Relaxed surfaces of CdSb2O6 (P42/mnm)

Miller indices refer to the conventional cell with roughly a = 4.8 Å, c = 9.6 Å. A slab's termination, or an adsorbate's site, needn't be the most stable one. Unless it was free, the lattice is the bulk crystal's, which may come from another functional.

A (100) slab (6 Cd, 36 O and 12 Sb atoms), relaxed in r2SCAN:
54
Lattice="4.8099 0 0 0 9.5432 0 0 0 28.3996" pbc="T T F"
O 0.507 1.916 6.966
O 0.507 7.627 6.966
O 1.003 4.772 7.428
Cd 0.022 0 7.856
Sb 0.122 3.201 8.255
Sb 0.122 6.342 8.255
O 3.813 4.772 8.872
O 3.711 1.777 9.065
O 3.711 7.766 9.065
O 1.509 0 9.702
O 1.391 3.037 9.708
O 1.391 6.506 9.708
Sb 2.438 1.58 10.567
Sb 2.438 7.963 10.567
Cd 2.535 4.772 10.668
O 3.316 0 11.405
O 3.513 2.982 11.538
O 3.513 6.561 11.538
O 1.1 1.746 12.048
O 1.1 7.797 12.048
O 0.926 4.772 12.154
Cd 0.048 0 12.987
Sb 0.057 3.162 12.995
Sb 0.057 6.382 12.995
O 3.97 4.772 13.807
O 3.836 1.752 13.964
O 3.836 7.791 13.964
O 1.431 3.02 14.436
O 1.431 6.524 14.436
O 1.565 0 14.592
Sb 2.462 1.61 15.405
Cd 2.453 4.772 15.413
Sb 2.462 7.933 15.405
O 3.331 0 16.245
O 3.505 3.026 16.352
O 3.505 6.517 16.352
O 1.108 1.79 16.862
O 1.108 7.754 16.862
O 0.911 4.772 16.995
Cd 0.13 0 17.732
Sb 0.033 3.191 17.832
Sb 0.033 6.352 17.832
O 3.796 1.735 18.692
O 3.914 4.772 18.698
O 3.796 7.808 18.692
O 1.306 2.994 19.334
O 1.306 6.549 19.334
O 1.408 0 19.527
Sb 2.527 1.57 20.144
Sb 2.527 7.973 20.144
Cd 2.427 4.772 20.544
O 3.408 0 20.971
O 2.912 2.856 21.433
O 2.912 6.687 21.433

A (110) slab (8 Cd, 48 O and 16 Sb atoms), relaxed in r2SCAN:
72
Lattice="6.8023 0 0 0 9.5432 0 0 0 27.4044" pbc="T T F"
O 0 2.882 7.042
O 0 6.662 7.042
O 0 0 7.233
Cd 0 4.772 7.919
Sb 0 1.604 8.402
Sb 0 7.939 8.402
Cd 3.401 0 8.546
O 2.097 1.801 8.463
O 4.705 1.801 8.463
O 2.097 7.743 8.463
O 4.705 7.743 8.463
O 2.182 4.772 8.615
O 4.62 4.772 8.615
Sb 3.401 3.191 8.865
Sb 3.401 6.353 8.865
O 0 0 9.674
O 0 2.998 9.902
O 0 6.545 9.902
O 3.401 0 10.833
O 3.401 3.079 10.761
O 3.401 6.464 10.761
Cd 0 0 11.855
Sb 0 3.162 11.857
Sb 0 6.382 11.857
O 1.425 1.743 11.961
O 5.377 1.743 11.961
O 1.216 4.772 11.952
O 5.586 4.772 11.952
O 1.425 7.8 11.961
O 5.377 7.8 11.961
Sb 3.401 1.58 12.1
Sb 3.401 7.963 12.1
Cd 3.401 4.772 12.327
O 3.401 0 13.307
O 3.401 2.959 13.526
O 3.401 6.584 13.526
O 0 2.959 13.878
O 0 6.584 13.878
O 0 0 14.098
Cd 0 4.772 15.077
Sb 0 1.58 15.305
Sb 0 7.963 15.305
O 1.976 1.743 15.443
O 4.826 1.743 15.443
O 1.976 7.8 15.443
O 4.826 7.8 15.443
Cd 3.401 0 15.55
Sb 3.401 3.162 15.547
O 2.185 4.772 15.452
O 4.617 4.772 15.452
Sb 3.401 6.382 15.547
O 0 0 16.571
O 0 3.079 16.643
O 0 6.464 16.643
O 3.401 2.998 17.503
O 3.401 6.545 17.503
O 3.401 0 17.73
Sb 0 3.191 18.539
Sb 0 6.353 18.539
O 1.219 4.772 18.789
O 5.583 4.772 18.789
Cd 0 0 18.858
O 1.304 1.801 18.941
O 5.498 1.801 18.941
O 1.304 7.743 18.941
O 5.498 7.743 18.941
Sb 3.401 1.604 19.002
Sb 3.401 7.939 19.002
Cd 3.401 4.772 19.485
O 3.401 0 20.172
O 3.401 2.882 20.363
O 3.401 6.662 20.363

A (201) slab (10 Cd, 60 O and 20 Sb atoms), relaxed in r2SCAN:
90
Lattice="4.8099 0 0 0 19.6831 0 0 0 28.2817" pbc="T T F"
O 0.516 0.801 7.195
Cd 4.586 18.527 7.878
O 3.443 16.727 8.058
O 1.004 3.617 8.182
O 0.517 6.495 8.435
Sb 0.125 1.919 8.647
O 3.606 0.461 9.132
O 0.505 10.189 9.315
Sb 0.139 4.953 9.398
O 1.466 18.204 9.37
O 3.813 3.31 9.602
Sb 2.612 16.458 9.725
Cd 0.037 8.131 9.781
O 1.309 1.458 10.099
O 3.488 14.777 10.144
O 0.971 12.87 10.327
O 3.738 6.126 10.537
Sb 2.384 19.531 10.54
O 1.033 15.877 10.722
O 1.412 4.767 10.845
Sb 0.13 11.139 10.871
O 3.369 17.822 10.914
Cd 2.561 2.891 11.386
O 3.747 9.544 11.359
Sb 0.065 14.218 11.424
O 1.537 7.69 11.567
O 3.495 0.947 11.807
O 3.926 12.479 11.918
Sb 2.463 5.967 12.046
O 1.089 19.271 11.988
O 1.427 10.629 12.214
Cd 0.103 17.293 12.344
O 3.537 4.387 12.685
O 0.938 2.507 12.832
Sb 2.465 9.032 12.779
O 3.877 15.369 12.776
O 1.458 14.085 12.9
Sb 0.058 0.737 13.234
O 3.335 7.294 13.237
O 1.126 5.446 13.448
Cd 2.469 12.121 13.519
O 3.862 18.776 13.735
O 1.614 16.93 13.829
O 3.509 10.182 14.047
Sb 0.091 3.859 14.065
O 1.104 8.839 14.235
Sb 2.496 15.162 14.217
O 1.457 0.245 14.546
O 4.019 2.091 14.453
Cd 0.064 6.899 14.763
O 3.531 13.575 14.834
O 0.93 11.727 15.045
Sb 2.463 18.284 15.048
O 3.863 4.936 15.381
O 3.343 16.514 15.45
O 1.472 3.652 15.506
Sb 0.06 9.989 15.503
O 1.132 14.634 15.597
Cd 2.507 1.728 15.938
O 3.832 8.392 16.068
Sb 0.058 13.054 16.236
O 3.494 19.433 16.294
O 1.521 6.542 16.364
O 1.09 18.073 16.475
O 3.942 11.331 16.714
Sb 2.47 4.803 16.858
O 1.342 9.477 16.923
Cd 0.156 16.13 16.895
O 0.964 1.199 17.368
Sb 2.535 7.882 17.411
O 3.817 14.254 17.437
O 3.438 3.144 17.559
O 1.333 12.895 17.744
Sb 4.789 19.173 17.742
O 3.376 6.151 17.954
O 1.083 4.244 18.138
O 3.714 17.562 18.183
Cd 2.442 10.89 18.5
Sb 0.207 2.562 18.556
O 1.408 15.711 18.679
O 3.871 0.817 18.912
Sb 2.544 14.067 18.884
O 2.91 8.832 18.966
O 1.202 18.56 19.15
Sb 2.53 17.101 19.635
O 2.922 12.526 19.847
O 3.409 15.404 20.1
O 1.038 2.294 20.223
Cd 2.181 0.494 20.404
O 2.921 18.22 21.086

A (210) slab (10 Cd, 60 O and 20 Sb atoms), relaxed in r2SCAN with the first 36 atoms held:
90
Lattice="9.5432 0 0 0 10.7553 0 0 0 25.844" pbc="T T F"
O 1.757 7.266 11.309
O 7.786 7.266 11.309
O 4.772 7.457 11.372
O 3.014 1.522 11.492
O 6.529 1.522 11.492
O 0 1.458 11.683
O 0 4.995 11.827
Cd 0 8.604 11.755
Sb 3.167 8.604 11.755
Sb 6.376 8.604 11.755
O 3.014 4.932 12.017
O 6.529 4.932 12.017
O 4.772 9.752 12.137
O 1.757 9.942 12.201
O 7.786 9.942 12.201
Sb 1.604 1.076 12.83
Cd 4.772 1.076 12.83
Sb 7.939 1.076 12.83
O 1.757 2.964 13.46
O 7.786 2.964 13.46
O 4.772 3.155 13.523
O 3.014 7.975 13.643
O 6.529 7.975 13.643
O 0 7.911 13.834
Cd 0 4.302 13.906
Sb 3.167 4.302 13.906
Sb 6.376 4.302 13.906
O 0 0.693 13.978
O 3.014 0.629 14.168
O 6.529 0.629 14.168
O 4.772 5.45 14.288
O 1.757 5.64 14.352
O 7.786 5.64 14.352
Sb 1.604 7.529 14.981
Cd 4.772 7.529 14.981
Sb 7.939 7.529 14.981
O 2.863 9.274 7.219
O 6.68 9.274 7.219
O 0 10.083 7.338
Cd 4.772 9.213 8.264
Sb 1.588 9.739 8.488
Sb 7.955 9.739 8.488
O 1.827 0.935 8.82
O 7.717 0.935 8.82
O 4.772 0.927 9.052
O 2.928 5.796 9.328
O 6.615 5.796 9.328
Cd 0 2.242 9.52
O 0 5.665 9.458
Sb 3.206 2.054 9.679
Sb 6.337 2.054 9.679
O 0 9.286 9.658
O 1.823 3.378 9.757
O 7.721 3.378 9.757
O 4.772 3.26 9.855
O 3.001 9.309 9.878
O 6.542 9.309 9.878
Cd 4.772 5.478 10.382
Sb 1.61 5.415 10.611
Sb 7.933 5.415 10.611
O 4.772 9.612 15.713
O 3.006 3.621 15.78
O 6.537 3.621 15.78
O 1.789 9.415 15.758
O 7.754 9.415 15.758
Sb 3.177 0.057 15.98
Sb 6.366 0.057 15.98
O 0 3.491 15.966
Cd 0 0.017 16.196
O 0 7.247 16.194
O 3.026 7.14 16.271
O 6.517 7.14 16.271
O 4.772 1.123 16.553
O 1.796 1.121 16.741
O 7.747 1.121 16.741
Sb 1.592 3.337 17.257
Sb 7.951 3.337 17.257
Cd 4.772 3.133 17.602
O 1.725 5.264 17.771
O 7.818 5.264 17.771
O 4.772 5.322 18.137
Sb 3.192 6.585 18.136
Sb 6.352 6.585 18.136
O 0 2.933 18.362
O 4.772 7.784 18.358
O 2.896 2.839 18.501
O 6.648 2.839 18.501
Cd 0 6.677 18.545
O 1.936 7.524 19.144
O 7.607 7.524 19.144

A (001) slab (8 Cd, 48 O and 16 Sb atoms), relaxed in r2SCAN:
72
Lattice="4.8099 0 0 0 9.6199 0 0 0 33.4664" pbc="T T F"
O 2.05 2.773 7.115
Cd 2.406 4.81 7.119
O 2.763 6.846 7.115
O 1.069 0.885 8.922
Sb 2.343 2.352 8.926
O 3.716 3.882 8.928
O 1.095 5.737 8.928
Sb 2.468 7.268 8.926
O 3.743 8.735 8.922
O 3.485 1.489 10.234
O 1.326 8.131 10.234
Sb 0.001 0 10.299
O 1.314 3.324 10.257
Sb 0.001 4.81 10.304
O 3.498 6.296 10.257
O 0.889 0.819 11.936
O 3.917 3.999 11.941
O 0.894 5.621 11.941
O 3.922 8.801 11.936
Cd 2.407 2.412 12.013
Cd 2.404 7.208 12.013
Sb 0 0 13.544
Sb 0 4.81 13.546
O 3.432 1.43 13.726
O 1.376 3.378 13.731
O 3.435 6.242 13.731
O 1.379 8.189 13.726
O 1.021 0.973 14.967
O 3.788 3.836 14.968
O 1.022 5.784 14.968
O 3.789 8.647 14.967
Sb 2.405 2.404 15.134
Sb 2.405 7.215 15.134
Cd 0 0 16.733
O 3.278 1.566 16.733
O 1.532 3.244 16.734
Cd 0 4.81 16.733
O 3.278 6.376 16.734
O 1.532 8.054 16.733
Sb 2.405 2.406 18.332
Sb 2.405 7.214 18.332
O 1.022 0.974 18.498
O 3.788 3.837 18.499
O 1.021 5.783 18.499
O 3.787 8.646 18.498
O 3.434 1.432 19.736
O 1.378 3.38 19.741
O 3.431 6.24 19.741
O 1.375 8.188 19.736
Sb 0 0 19.92
Sb 0 4.81 19.923
O 0.893 0.811 21.525
Cd 2.403 2.398 21.453
O 3.921 3.991 21.53
O 0.888 5.629 21.53
Cd 2.406 7.221 21.453
O 3.915 8.809 21.525
Sb 4.809 0 23.163
O 3.496 1.486 23.21
O 1.325 3.321 23.232
Sb 4.809 4.81 23.167
O 3.484 6.299 23.232
O 1.312 8.134 23.21
O 1.094 0.927 24.538
Sb 2.466 2.458 24.54
O 3.741 3.925 24.544
O 1.067 5.695 24.544
Sb 2.342 7.162 24.54
O 3.715 8.693 24.539
Cd 2.404 0 26.347
O 2.76 2.037 26.352
O 2.047 7.583 26.352
